Relaxed structures from a DFT study of the etch step *Al + *NH2 + HF(g) + HF(g) → *Al-F + HF(g) + NH3(g) (HF turning NH2 into NH3, with a second HF as the proton's relay) on AlN(0001), with NH2 on three in four of the top Al atoms and NH3 on the rest

They can include metastable forms, forms that only their symmetry keeps from distorting, and reference structures, such as a clean host or a free molecule. Many lattices were held, and may come from another functional. Learned potentials proposed many of the starting structures, and made any amorphous part.

A slab (48 Al, 2 F, 38 H and 60 N atoms), relaxed in r2SCAN+rVV10 with the first 57 atoms held:
148
Lattice="10.7517 0 0 -5.3759 9.3113 0 0 0 30" pbc="T T F"
H 1.787 0.009 6
H -0.886 1.552 6
H 1.786 3.095 6
H 7.163 3.113 6
H 4.49 4.656 6
H 1.787 6.216 6
H 7.163 6.199 6
H -0.885 7.759 6
H 1.787 9.303 6
N 7.169 0.002 7.022
N 4.48 1.552 7.023
N 9.854 1.552 7.022
N 1.793 3.106 7.022
N 7.169 3.103 7.022
N -0.896 4.656 7.023
N 4.478 4.656 7.022
N -3.583 6.209 7.023
N 1.793 6.206 7.022
N -0.897 7.76 7.023
N 4.48 7.759 7.023
N -3.583 9.31 7.023
Al 3.621 0.063 7.587
Al 0.896 1.552 7.617
Al 6.199 1.552 7.587
Al 3.62 3.041 7.587
Al -1.755 3.167 7.587
Al 0.823 4.656 7.587
Al 6.272 4.656 7.617
Al -1.755 6.144 7.587
Al 3.62 6.271 7.587
Al 0.896 7.76 7.617
Al 6.199 7.759 7.587
Al 3.621 9.248 7.587
N 3.584 0 9.482
N 8.96 0 9.482
N 0.896 1.552 9.482
N 6.272 1.552 9.482
N -1.792 3.104 9.482
N 3.584 3.104 9.482
N 0.896 4.656 9.482
N 6.272 4.656 9.482
N -1.792 6.207 9.482
N 3.584 6.207 9.482
N -4.48 7.759 9.482
N 0.896 7.759 9.482
Al 1.792 0 10.07
Al 7.168 0 10.07
Al -0.896 1.552 10.07
Al 4.48 1.552 10.07
Al 1.792 3.104 10.07
Al 7.168 3.104 10.07
Al -0.896 4.656 10.07
Al 4.48 4.656 10.07
Al -3.584 6.207 10.07
Al 1.792 6.207 10.07
Al -0.896 7.759 10.07
Al 4.48 7.759 10.07
N 1.791 0.008 11.944
N 1.787 3.103 11.95
N 4.483 4.651 11.95
N 1.794 6.213 11.95
N 7.162 6.203 11.945
N -0.889 7.756 11.945
N -0.892 1.549 11.951
N 4.481 1.553 11.956
N 7.169 3.109 11.951
N -0.895 4.654 11.957
N 4.478 7.759 11.956
N 1.787 9.31 11.951
Al -4.473 7.763 12.55
Al -1.792 9.304 12.549
Al 8.953 0.004 12.564
Al 0.896 1.554 12.58
Al 6.278 1.556 12.564
Al 3.576 3.106 12.563
Al 8.961 3.097 12.565
Al 0.903 4.661 12.565
Al 6.271 4.654 12.58
Al -1.798 6.211 12.551
Al 3.586 6.199 12.563
Al 0.898 7.759 12.58
N 6.274 1.565 14.447
N -1.782 3.095 14.449
N 3.565 3.099 14.445
N 0.903 4.676 14.449
N -1.805 6.211 14.426
N 3.598 6.192 14.447
N -4.47 7.768 14.423
N -1.79 9.298 14.423
N 3.571 9.308 14.447
N 0.896 1.554 14.458
N 6.271 4.655 14.458
N 0.896 7.76 14.457
Al 4.473 1.545 14.964
Al -0.897 4.665 14.97
Al 4.489 7.758 14.963
Al 1.801 0.005 15.058
Al 7.153 0.006 15.082
Al 9.859 1.537 15.084
Al 1.77 3.112 15.082
Al 7.18 3.114 15.082
Al 4.486 4.631 15.078
Al 1.81 6.226 15.081
Al 7.158 6.214 15.06
Al -0.898 7.749 15.059
N 1.874 0.09 16.922
N 6.998 0.054 16.927
N 9.892 1.382 16.93
N 4.419 1.463 16.893
N 1.596 3.149 16.918
N 7.291 3.222 16.927
N 4.524 4.429 16.921
N -0.951 4.76 16.898
N 7.031 6.235 16.923
N 1.951 6.367 16.922
N -0.867 7.639 16.922
N 4.573 7.75 16.893
H 1.02 0.555 17.233
H 5.212 0.881 17.199
H 3.515 1.016 17.167
H -1.854 4.366 17.2
H 7.045 5.264 17.237
H -0.891 5.768 17.17
H 5.41 7.19 17.168
H 3.696 7.351 17.249
H -0.032 8.127 17.247
H 4.678 8.726 17.203
H 4.509 2.416 17.262
H -0.183 4.218 17.3
H 7.184 0.917 17.418
H 9.051 1.117 17.423
H -0.347 2.087 17.448
H 7.945 2.635 17.424
H 6.425 3.314 17.446
H 1.731 4.003 17.441
H 3.646 4.177 17.36
H 2.575 5.718 17.383
H -2.922 6.652 17.391
H -1.629 8.128 17.381
H -3.541 8.496 17.38
H 1.877 2.366 17.494
H 5.007 5.101 17.505
H 1.123 6.464 17.497
H 1.971 8.57 17.451
F 0.889 4.886 19.556
H 0.496 4.715 20.383
F 0.23 4.627 22.127
H 0.97 5.029 22.509

A slab (48 Al, 1 F, 34 H and 59 N atoms), relaxed in r2SCAN+rVV10 with the first 57 atoms held:
142
Lattice="10.7517 0 0 -5.3759 9.3113 0 0 0 30" pbc="T T F"
H 1.787 0.009 6
H -0.886 1.552 6
H 1.786 3.095 6
H 7.163 3.113 6
H 4.49 4.656 6
H 1.787 6.216 6
H 7.163 6.199 6
H -0.885 7.759 6
H 1.787 9.303 6
N 7.169 0.002 7.022
N 4.48 1.552 7.023
N 9.854 1.552 7.022
N 1.793 3.106 7.022
N 7.169 3.103 7.022
N -0.896 4.656 7.023
N 4.478 4.656 7.022
N -3.583 6.209 7.023
N 1.793 6.206 7.022
N -0.897 7.76 7.023
N 4.48 7.759 7.023
N -3.583 9.31 7.023
Al 3.621 0.063 7.587
Al 0.896 1.552 7.617
Al 6.199 1.552 7.587
Al 3.62 3.041 7.587
Al -1.755 3.167 7.587
Al 0.823 4.656 7.587
Al 6.272 4.656 7.617
Al -1.755 6.144 7.587
Al 3.62 6.271 7.587
Al 0.896 7.76 7.617
Al 6.199 7.759 7.587
Al 3.621 9.248 7.587
N 3.584 0 9.482
N 8.96 0 9.482
N 0.896 1.552 9.482
N 6.272 1.552 9.482
N -1.792 3.104 9.482
N 3.584 3.104 9.482
N 0.896 4.656 9.482
N 6.272 4.656 9.482
N -1.792 6.207 9.482
N 3.584 6.207 9.482
N -4.48 7.759 9.482
N 0.896 7.759 9.482
Al 1.792 0 10.07
Al 7.168 0 10.07
Al -0.896 1.552 10.07
Al 4.48 1.552 10.07
Al 1.792 3.104 10.07
Al 7.168 3.104 10.07
Al -0.896 4.656 10.07
Al 4.48 4.656 10.07
Al -3.584 6.207 10.07
Al 1.792 6.207 10.07
Al -0.896 7.759 10.07
Al 4.48 7.759 10.07
N 1.787 3.098 11.949
N 7.167 3.11 11.948
N 4.486 4.657 11.947
N 1.789 6.21 11.945
N 1.79 9.309 11.945
N 1.791 0.005 11.951
N -0.891 1.548 11.95
N 4.48 1.553 11.953
N -0.897 4.654 11.955
N 7.164 6.206 11.951
N -0.893 7.759 11.952
N 4.481 7.761 11.957
Al 3.582 0.001 12.557
Al 8.954 0.004 12.564
Al 0.895 1.55 12.586
Al 6.278 1.554 12.555
Al 3.58 3.111 12.555
Al 8.959 3.094 12.562
Al 0.901 4.656 12.558
Al 6.272 4.657 12.583
Al -1.797 6.207 12.556
Al 3.58 6.203 12.557
Al -4.474 7.762 12.566
Al 0.9 7.76 12.569
N 3.595 0 14.444
N 6.279 1.557 14.43
N 3.578 3.112 14.43
N 8.965 3.09 14.442
N 0.9 4.657 14.436
N -1.793 6.207 14.443
N 3.573 6.203 14.432
N -4.474 7.767 14.45
N 0.894 7.762 14.445
N 3.571 9.31 14.447
N 0.898 1.545 14.466
N 6.275 4.661 14.461
Al 4.487 1.568 14.973
Al -0.892 4.649 14.977
Al -0.891 7.755 15.008
Al 4.474 7.751 14.976
Al 1.806 0.005 15.088
Al 7.16 0.002 15.076
Al 9.86 1.535 15.083
Al 1.789 3.106 15.071
Al 7.172 3.111 15.072
Al 4.479 4.658 15.069
Al 1.785 6.212 15.077
Al 7.162 6.212 15.089
F -0.887 7.757 16.729
N 2 0.066 16.926
N 7.046 0.055 16.926
N 9.901 1.373 16.933
N 4.513 1.656 16.906
N 1.7 3.112 16.929
N 7.254 3.152 16.93
N -0.911 4.573 16.916
N 4.483 4.598 16.927
N 1.811 6.219 16.93
N 7.077 6.218 16.938
N 4.475 7.732 16.909
H 1.795 2.144 17.243
H 4.503 2.666 17.17
H -1.771 4.052 17.194
H -0.059 4.055 17.211
H 5.312 7.217 17.229
H 3.617 7.259 17.237
H 4.508 8.723 17.218
H 3.672 1.194 17.273
H 5.366 1.209 17.263
H 7.242 2.197 17.289
H 3.678 5.075 17.328
H 5.276 5.126 17.287
H -0.915 5.498 17.34
H 0.992 8.732 17.332
H -2.676 8.755 17.314
H 9.078 1.714 17.417
H -0.079 1.875 17.36
H 2.468 3.587 17.393
H 6.437 3.58 17.357
H 1.617 5.331 17.381
H 7.332 5.347 17.391
H -3.15 6.948 17.404
H 1.191 6.89 17.366
H 1.188 0.042 17.53
H 7.877 0.004 17.499

A slab (48 Al, 1 F, 34 H and 59 N atoms), relaxed in r2SCAN+rVV10 with the first 57 atoms held:
142
Lattice="10.7517 0 0 -5.3759 9.3113 0 0 0 30" pbc="T T F"
H 1.787 0.009 6
H -0.886 1.552 6
H 1.786 3.095 6
H 7.163 3.113 6
H 4.49 4.656 6
H 1.787 6.216 6
H 7.163 6.199 6
H -0.885 7.759 6
H 1.787 9.303 6
N 7.169 0.002 7.022
N 4.48 1.552 7.023
N 9.854 1.552 7.022
N 1.793 3.106 7.022
N 7.169 3.103 7.022
N -0.896 4.656 7.023
N 4.478 4.656 7.022
N -3.583 6.209 7.023
N 1.793 6.206 7.022
N -0.897 7.76 7.023
N 4.48 7.759 7.023
N -3.583 9.31 7.023
Al 3.621 0.063 7.587
Al 0.896 1.552 7.617
Al 6.199 1.552 7.587
Al 3.62 3.041 7.587
Al -1.755 3.167 7.587
Al 0.823 4.656 7.587
Al 6.272 4.656 7.617
Al -1.755 6.144 7.587
Al 3.62 6.271 7.587
Al 0.896 7.76 7.617
Al 6.199 7.759 7.587
Al 3.621 9.248 7.587
N 3.584 0 9.482
N 8.96 0 9.482
N 0.896 1.552 9.482
N 6.272 1.552 9.482
N -1.792 3.104 9.482
N 3.584 3.104 9.482
N 0.896 4.656 9.482
N 6.272 4.656 9.482
N -1.792 6.207 9.482
N 3.584 6.207 9.482
N -4.48 7.759 9.482
N 0.896 7.759 9.482
Al 1.792 0 10.07
Al 7.168 0 10.07
Al -0.896 1.552 10.07
Al 4.48 1.552 10.07
Al 1.792 3.104 10.07
Al 7.168 3.104 10.07
Al -0.896 4.656 10.07
Al 4.48 4.656 10.07
Al -3.584 6.207 10.07
Al 1.792 6.207 10.07
Al -0.896 7.759 10.07
Al 4.48 7.759 10.07
N 1.793 0.006 11.948
N -0.889 1.55 11.946
N 7.167 3.112 11.946
N 7.161 6.206 11.948
N 1.788 9.307 11.944
N 4.478 1.554 11.954
N 1.788 3.102 11.952
N -0.895 4.656 11.955
N 4.482 4.654 11.953
N 1.793 6.21 11.95
N -0.892 7.757 11.95
N 4.48 7.758 11.957
Al 8.955 0.005 12.555
Al 0.897 1.552 12.584
Al 6.278 1.555 12.551
Al 3.578 3.108 12.569
Al 8.959 3.096 12.554
Al 0.901 4.658 12.566
Al 6.269 4.658 12.584
Al -1.801 6.208 12.553
Al 3.584 6.201 12.569
Al -4.474 7.765 12.563
Al 0.901 7.758 12.573
Al -1.792 9.309 12.555
N 8.949 0.004 14.429
N 6.282 1.558 14.421
N 8.963 3.095 14.431
N 0.895 4.667 14.449
N -1.807 6.208 14.435
N -4.473 7.777 14.443
N -1.779 9.303 14.438
N 0.899 1.549 14.461
N 3.572 3.1 14.453
N 6.27 4.661 14.462
N 3.586 6.2 14.455
N 0.894 7.758 14.452
Al 4.493 1.553 14.977
Al -0.904 4.654 14.969
Al -0.894 7.748 15.006
Al 4.479 7.767 14.974
Al 1.81 0.014 15.083
Al 7.163 0.005 15.069
Al 9.856 1.542 15.069
Al 1.776 3.107 15.089
Al 7.173 3.106 15.062
Al 4.48 4.643 15.09
Al 1.797 6.217 15.09
Al 7.149 6.217 15.084
F -0.898 7.674 16.723
N 2.011 0.113 16.918
N 7.057 0.061 16.922
N 9.911 1.422 16.924
N 4.582 1.503 16.903
N 1.62 3.158 16.928
N 7.249 3.171 16.923
N 4.51 4.504 16.932
N -1.014 4.622 16.907
N 7.004 6.241 16.932
N 1.833 6.324 16.93
N 4.497 7.833 16.903
H -1.899 4.105 17.147
H 5.431 0.952 17.174
H -0.017 1.935 17.243
H 4.671 2.467 17.244
H 5.319 7.296 17.231
H 4.556 8.84 17.174
H 3.713 1.08 17.256
H 7.23 2.248 17.349
H 6.385 3.606 17.251
H -0.203 4.101 17.263
H -1.045 5.557 17.307
H 3.62 7.434 17.253
H 1.485 8.446 17.288
H -2.742 8.74 17.332
H 7.904 0.349 17.398
H 9.141 1.858 17.42
H 1.784 4.028 17.414
H 3.668 4.218 17.413
H 7.174 5.357 17.398
H -3.181 6.93 17.411
H 1.194 0.193 17.512
H 1.98 2.378 17.466
H 5.003 5.199 17.48
H 2.466 5.776 17.494
H 1.004 6.541 17.467

A slab (48 Al, 1 F, 34 H and 59 N atoms), relaxed in r2SCAN+rVV10 with the first 57 atoms held:
142
Lattice="10.7517 0 0 -5.3759 9.3113 0 0 0 30" pbc="T T F"
H 1.787 0.009 6
H -0.886 1.552 6
H 1.786 3.095 6
H 7.163 3.113 6
H 4.49 4.656 6
H 1.787 6.216 6
H 7.163 6.199 6
H -0.885 7.759 6
H 1.787 9.303 6
N 7.169 0.002 7.022
N 4.48 1.552 7.023
N 9.854 1.552 7.022
N 1.793 3.106 7.022
N 7.169 3.103 7.022
N -0.896 4.656 7.023
N 4.478 4.656 7.022
N -3.583 6.209 7.023
N 1.793 6.206 7.022
N -0.897 7.76 7.023
N 4.48 7.759 7.023
N -3.583 9.31 7.023
Al 3.621 0.063 7.587
Al 0.896 1.552 7.617
Al 6.199 1.552 7.587
Al 3.62 3.041 7.587
Al -1.755 3.167 7.587
Al 0.823 4.656 7.587
Al 6.272 4.656 7.617
Al -1.755 6.144 7.587
Al 3.62 6.271 7.587
Al 0.896 7.76 7.617
Al 6.199 7.759 7.587
Al 3.621 9.248 7.587
N 3.584 0 9.482
N 8.96 0 9.482
N 0.896 1.552 9.482
N 6.272 1.552 9.482
N -1.792 3.104 9.482
N 3.584 3.104 9.482
N 0.896 4.656 9.482
N 6.272 4.656 9.482
N -1.792 6.207 9.482
N 3.584 6.207 9.482
N -4.48 7.759 9.482
N 0.896 7.759 9.482
Al 1.792 0 10.07
Al 7.168 0 10.07
Al -0.896 1.552 10.07
Al 4.48 1.552 10.07
Al 1.792 3.104 10.07
Al 7.168 3.104 10.07
Al -0.896 4.656 10.07
Al 4.48 4.656 10.07
Al -3.584 6.207 10.07
Al 1.792 6.207 10.07
Al -0.896 7.759 10.07
Al 4.48 7.759 10.07
N 1.791 0.006 11.949
N 1.786 3.099 11.947
N 4.486 4.654 11.948
N 1.792 6.212 11.944
N 7.162 6.205 11.949
N -0.89 7.759 11.949
N 1.789 9.31 11.95
N -0.893 1.547 11.953
N 4.481 1.554 11.954
N 7.171 3.11 11.95
N -0.896 4.653 11.956
N 4.479 7.762 11.957
Al -1.798 6.209 12.549
Al 3.583 -0.001 12.553
Al 8.953 0.002 12.571
Al 0.894 1.551 12.584
Al 6.278 1.558 12.56
Al 3.576 3.11 12.556
Al 8.962 3.094 12.569
Al 0.904 4.659 12.556
Al 6.272 4.655 12.583
Al 3.583 6.202 12.558
Al -4.475 7.763 12.562
Al 0.902 7.758 12.572
N 6.276 1.567 14.439
N 3.566 3.108 14.433
N 0.902 4.664 14.433
N -1.797 6.212 14.429
N 3.582 6.197 14.433
N -4.474 7.769 14.44
N 0.897 7.755 14.45
N -1.782 9.307 14.436
N 0.892 1.547 14.462
N -1.778 3.092 14.456
N 6.277 4.655 14.462
N 3.564 9.304 14.458
Al 4.479 1.562 14.969
Al -0.892 4.663 14.964
Al 4.478 7.748 14.982
Al -0.893 7.754 15.008
Al 1.803 0.005 15.081
Al 7.144 0.001 15.083
Al 9.86 1.525 15.091
Al 1.775 3.106 15.069
Al 7.18 3.112 15.082
Al 4.483 4.647 15.069
Al -3.588 6.215 15.079
Al 1.794 6.206 15.083
F -0.938 7.726 16.727
N 1.978 0.085 16.921
N 9.868 1.316 16.925
N 4.389 1.642 16.897
N 1.6 3.128 16.924
N 7.309 3.193 16.93
N 4.495 4.518 16.926
N -0.87 4.679 16.903
N 1.857 6.183 16.926
N 7.08 6.217 16.93
N 4.545 7.634 16.909
N 1.665 9.225 16.926
H 3.486 1.205 17.174
H 4.413 2.656 17.164
H -0.047 4.099 17.185
H -1.752 4.267 17.238
H 5.412 7.11 17.164
H 5.156 1.136 17.329
H 1.642 2.169 17.266
H 3.687 5.01 17.307
H 5.295 4.993 17.334
H 7.247 5.281 17.296
H -0.77 5.627 17.263
H 3.709 7.147 17.256
H 4.583 8.583 17.289
H 0.878 8.696 17.289
H 1.115 0.157 17.449
H 9.054 0.936 17.391
H 7.957 2.546 17.361
H 2.349 3.604 17.417
H -3.027 6.833 17.408
H 1.623 7.025 17.434
H -2.807 8.701 17.359
H 7.095 0.774 17.457
H -0.403 1.954 17.545
H 6.476 3.26 17.503
H 1.518 5.391 17.45

A slab (48 Al, 1 F, 34 H and 59 N atoms), relaxed in r2SCAN+rVV10 with the first 57 atoms held:
142
Lattice="10.7517 0 0 -5.3759 9.3113 0 0 0 30" pbc="T T F"
H 1.787 0.009 6
H -0.886 1.552 6
H 1.786 3.095 6
H 7.163 3.113 6
H 4.49 4.656 6
H 1.787 6.216 6
H 7.163 6.199 6
H -0.885 7.759 6
H 1.787 9.303 6
N 7.169 0.002 7.022
N 4.48 1.552 7.023
N 9.854 1.552 7.022
N 1.793 3.106 7.022
N 7.169 3.103 7.022
N -0.896 4.656 7.023
N 4.478 4.656 7.022
N -3.583 6.209 7.023
N 1.793 6.206 7.022
N -0.897 7.76 7.023
N 4.48 7.759 7.023
N -3.583 9.31 7.023
Al 3.621 0.063 7.587
Al 0.896 1.552 7.617
Al 6.199 1.552 7.587
Al 3.62 3.041 7.587
Al -1.755 3.167 7.587
Al 0.823 4.656 7.587
Al 6.272 4.656 7.617
Al -1.755 6.144 7.587
Al 3.62 6.271 7.587
Al 0.896 7.76 7.617
Al 6.199 7.759 7.587
Al 3.621 9.248 7.587
N 3.584 0 9.482
N 8.96 0 9.482
N 0.896 1.552 9.482
N 6.272 1.552 9.482
N -1.792 3.104 9.482
N 3.584 3.104 9.482
N 0.896 4.656 9.482
N 6.272 4.656 9.482
N -1.792 6.207 9.482
N 3.584 6.207 9.482
N -4.48 7.759 9.482
N 0.896 7.759 9.482
Al 1.792 0 10.07
Al 7.168 0 10.07
Al -0.896 1.552 10.07
Al 4.48 1.552 10.07
Al 1.792 3.104 10.07
Al 7.168 3.104 10.07
Al -0.896 4.656 10.07
Al 4.48 4.656 10.07
Al -3.584 6.207 10.07
Al 1.792 6.207 10.07
Al -0.896 7.759 10.07
Al 4.48 7.759 10.07
N 1.787 3.098 11.949
N 7.167 3.11 11.948
N 4.486 4.657 11.947
N 1.789 6.21 11.945
N 1.79 9.309 11.945
N 1.791 0.005 11.951
N -0.891 1.548 11.95
N 4.48 1.553 11.953
N -0.897 4.654 11.956
N 7.164 6.206 11.951
N -0.893 7.759 11.952
N 4.481 7.761 11.957
Al 3.582 0.001 12.557
Al 8.954 0.004 12.564
Al 0.895 1.55 12.586
Al 6.278 1.554 12.556
Al 3.58 3.111 12.555
Al 8.959 3.094 12.562
Al 0.901 4.656 12.558
Al 6.272 4.657 12.583
Al -1.797 6.207 12.556
Al 3.58 6.203 12.557
Al -4.474 7.762 12.566
Al 0.9 7.76 12.569
N 3.595 0 14.444
N 6.279 1.557 14.43
N 3.578 3.112 14.43
N 8.965 3.09 14.442
N 0.9 4.657 14.436
N -1.793 6.207 14.443
N 3.573 6.203 14.432
N -4.474 7.768 14.45
N 0.894 7.762 14.445
N 3.57 9.31 14.447
N 0.898 1.545 14.466
N 6.275 4.661 14.461
Al 4.487 1.568 14.973
Al -0.892 4.649 14.977
Al -0.891 7.755 15.008
Al 4.474 7.751 14.976
Al 1.806 0.005 15.088
Al 7.159 0.002 15.076
Al 9.86 1.535 15.083
Al 1.788 3.106 15.071
Al 7.172 3.111 15.072
Al 4.479 4.658 15.069
Al 1.785 6.212 15.077
Al 7.162 6.212 15.089
F -0.888 7.759 16.729
N 2.001 0.067 16.926
N 7.044 0.055 16.926
N 9.902 1.37 16.933
N 4.513 1.66 16.906
N 1.698 3.112 16.929
N 7.255 3.154 16.93
N -0.912 4.573 16.916
N 4.482 4.597 16.927
N 1.811 6.219 16.93
N 7.075 6.221 16.938
N 4.475 7.732 16.909
H 1.794 2.144 17.243
H 4.502 2.671 17.167
H -1.773 4.052 17.192
H -0.061 4.055 17.211
H 5.313 7.216 17.228
H 3.618 7.258 17.237
H 4.51 8.723 17.218
H 3.673 1.198 17.274
H 5.366 1.214 17.265
H 7.244 2.199 17.29
H 3.677 5.074 17.327
H 5.276 5.126 17.287
H -0.917 5.498 17.34
H 0.981 8.739 17.328
H -2.672 8.759 17.313
H 9.076 1.704 17.417
H -0.082 1.878 17.361
H 2.464 3.589 17.394
H 6.439 3.582 17.357
H 1.613 5.334 17.382
H 7.334 5.353 17.396
H 1.2 6.896 17.366
H -3.158 6.956 17.401
H 1.19 0.042 17.531
H 2.496 9.302 17.502

A slab (48 Al, 1 F, 34 H and 59 N atoms), relaxed in r2SCAN+rVV10 with the first 57 atoms held:
142
Lattice="10.7517 0 0 -5.3759 9.3113 0 0 0 30" pbc="T T F"
H 1.787 0.009 6
H -0.886 1.552 6
H 1.786 3.095 6
H 7.163 3.113 6
H 4.49 4.656 6
H 1.787 6.216 6
H 7.163 6.199 6
H -0.885 7.759 6
H 1.787 9.303 6
N 7.169 0.002 7.022
N 4.48 1.552 7.023
N 9.854 1.552 7.022
N 1.793 3.106 7.022
N 7.169 3.103 7.022
N -0.896 4.656 7.023
N 4.478 4.656 7.022
N -3.583 6.209 7.023
N 1.793 6.206 7.022
N -0.897 7.76 7.023
N 4.48 7.759 7.023
N -3.583 9.31 7.023
Al 3.621 0.063 7.587
Al 0.896 1.552 7.617
Al 6.199 1.552 7.587
Al 3.62 3.041 7.587
Al -1.755 3.167 7.587
Al 0.823 4.656 7.587
Al 6.272 4.656 7.617
Al -1.755 6.144 7.587
Al 3.62 6.271 7.587
Al 0.896 7.76 7.617
Al 6.199 7.759 7.587
Al 3.621 9.248 7.587
N 3.584 0 9.482
N 8.96 0 9.482
N 0.896 1.552 9.482
N 6.272 1.552 9.482
N -1.792 3.104 9.482
N 3.584 3.104 9.482
N 0.896 4.656 9.482
N 6.272 4.656 9.482
N -1.792 6.207 9.482
N 3.584 6.207 9.482
N -4.48 7.759 9.482
N 0.896 7.759 9.482
Al 1.792 0 10.07
Al 7.168 0 10.07
Al -0.896 1.552 10.07
Al 4.48 1.552 10.07
Al 1.792 3.104 10.07
Al 7.168 3.104 10.07
Al -0.896 4.656 10.07
Al 4.48 4.656 10.07
Al -3.584 6.207 10.07
Al 1.792 6.207 10.07
Al -0.896 7.759 10.07
Al 4.48 7.759 10.07
N 1.793 0.006 11.948
N -0.889 1.55 11.946
N 7.167 3.112 11.946
N 7.161 6.206 11.948
N 1.788 9.307 11.944
N 4.478 1.554 11.954
N 1.788 3.102 11.952
N -0.895 4.656 11.955
N 4.482 4.653 11.953
N 1.793 6.21 11.95
N -0.892 7.757 11.95
N 4.48 7.758 11.957
Al 8.955 0.004 12.555
Al 0.897 1.552 12.584
Al 6.278 1.555 12.551
Al 3.578 3.108 12.569
Al 8.959 3.096 12.554
Al 0.901 4.658 12.565
Al 6.269 4.658 12.584
Al -1.801 6.208 12.553
Al 3.584 6.201 12.568
Al -4.474 7.765 12.563
Al 0.901 7.758 12.573
Al -1.792 9.309 12.555
N 8.949 0.004 14.429
N 6.282 1.558 14.421
N 8.963 3.095 14.431
N 0.895 4.667 14.449
N -1.807 6.208 14.436
N -4.473 7.776 14.443
N -1.779 9.303 14.438
N 0.899 1.549 14.462
N 3.572 3.1 14.453
N 6.27 4.661 14.462
N 3.586 6.2 14.454
N 0.894 7.758 14.452
Al 4.493 1.553 14.977
Al -0.904 4.654 14.969
Al -0.894 7.748 15.006
Al 4.478 7.767 14.974
Al 1.81 0.013 15.083
Al 7.163 0.005 15.069
Al 9.856 1.542 15.069
Al 1.776 3.107 15.089
Al 7.173 3.106 15.062
Al 4.481 4.643 15.09
Al 1.797 6.217 15.09
Al 7.149 6.217 15.085
F -0.896 7.675 16.723
N 2.013 0.111 16.919
N 7.057 0.062 16.922
N 9.911 1.42 16.924
N 4.583 1.504 16.903
N 1.62 3.155 16.929
N 7.25 3.171 16.923
N 4.51 4.503 16.932
N -1.013 4.621 16.908
N 7.003 6.241 16.933
N 1.834 6.324 16.93
N 4.495 7.832 16.903
H -1.898 4.104 17.147
H 5.433 0.955 17.174
H -0.017 1.931 17.245
H 4.672 2.469 17.242
H 5.316 7.294 17.232
H 4.554 8.839 17.174
H 3.715 1.082 17.258
H 7.23 2.248 17.348
H 6.387 3.607 17.251
H -0.202 4.1 17.263
H -1.045 5.556 17.308
H 3.617 7.433 17.252
H 1.48 8.449 17.29
H -2.734 8.74 17.327
H 7.906 0.345 17.398
H 9.141 1.857 17.42
H 1.787 4.021 17.42
H 3.668 4.217 17.413
H 7.176 5.358 17.399
H -3.187 6.933 17.412
H 1.198 0.181 17.516
H 1.977 2.37 17.462
H 5.003 5.198 17.479
H 2.464 5.771 17.492
H 1.004 6.54 17.466
